Relaxed structures: Al0.125Ga0.875As/GaAs0.5P0.5 on GaAs(001)

Each layer is strained to the substrate's lattice, and an alloy is one quasirandom cell.

A superlattice of the two layers (Al4As38Ga44P10), relaxed in r2SCAN:
96
Lattice="7.9917 0 0 0 7.9917 0 0 0 33.2896" pbc="T T T"
Ga 3.996 4.035 0.719
Ga 7.991 4 0.748
Al 0.008 7.986 0.736
Ga 3.985 7.952 0.706
As 2.005 4.002 2.143
As 5.985 3.999 2.142
As 2.003 7.984 2.14
As 5.986 7.987 2.121
Ga 2.008 1.997 3.543
Al 5.983 1.992 3.537
Ga 5.992 5.996 3.545
Ga 2.001 5.993 3.555
As 7.989 1.996 4.941
As 3.998 1.997 4.958
As 3.998 5.994 4.96
As 7.99 5.995 4.957
Ga 0.001 0.003 6.362
Ga 3.995 0 6.368
Ga 0.001 3.993 6.36
Ga 3.995 3.995 6.366
As 1.997 0 7.775
As 5.995 0.001 7.774
As 1.998 3.996 7.774
As 5.994 3.995 7.772
Ga 1.998 1.999 9.184
Ga 5.994 1.999 9.182
Ga 1.998 5.993 9.184
Ga 5.994 5.993 9.182
As 3.997 1.997 10.593
As 7.99 1.995 10.593
As 0 5.997 10.592
As 3.996 5.996 10.595
Ga 3.999 0.001 12.009
Ga 0 3.997 11.994
Ga 3.996 3.996 12.001
Al 7.986 7.99 12.002
As 1.993 0.004 13.405
As 5.997 0.004 13.426
As 1.996 3.992 13.405
As 5.996 3.99 13.407
Ga 1.991 1.998 14.823
Al 6 2.007 14.833
Ga 2 5.994 14.804
Ga 5.992 5.982 14.818
As 0.005 2.007 16.248
As 3.99 2.009 16.223
As 0.008 5.985 16.22
As 3.988 5.986 16.22
Ga 3.991 0.001 17.612
Ga 3.952 3.997 17.645
Ga 0.004 7.977 17.63
Ga 0.045 4.011 17.664
P 2.007 4.007 19.008
As 5.986 4.005 19.022
As 2.006 7.982 19.027
As 5.986 7.982 19.025
Ga 5.992 2 20.41
Ga 2.001 2.054 20.358
Ga 2.042 5.939 20.396
Ga 5.948 5.991 20.447
As 0.017 2.014 21.788
As 3.98 2.013 21.787
As 0.015 5.978 21.785
P 3.979 5.977 21.775
Ga 3.943 7.937 23.117
Ga 0.003 4 23.214
Ga 3.993 4.049 23.165
Ga 0.055 7.989 23.167
P 2.013 4.011 24.498
P 5.979 4.012 24.497
P 2.015 7.976 24.498
As 5.98 7.978 24.496
Ga 2.049 2.001 25.783
Ga 5.942 2.051 25.83
Ga 2.002 5.99 25.829
Ga 5.991 5.943 25.874
As 0.015 2.013 27.164
P 3.979 2.014 27.16
P 0.016 5.977 27.159
P 3.981 5.979 27.16
Ga 3.992 7.99 28.442
Ga 0.056 4.05 28.542
Ga 3.942 3.999 28.492
Ga 0.003 7.936 28.491
P 2.017 4.014 29.884
As 5.978 4.013 29.864
As 2.015 7.977 29.873
As 5.977 7.973 29.867
Ga 2 2.045 31.209
Ga 5.994 2.002 31.237
Ga 2.057 5.95 31.264
Ga 5.934 5.988 31.296
As 0.009 2.003 32.63
As 3.99 2.005 32.63
As 0.009 5.987 32.627
P 3.987 5.986 32.651
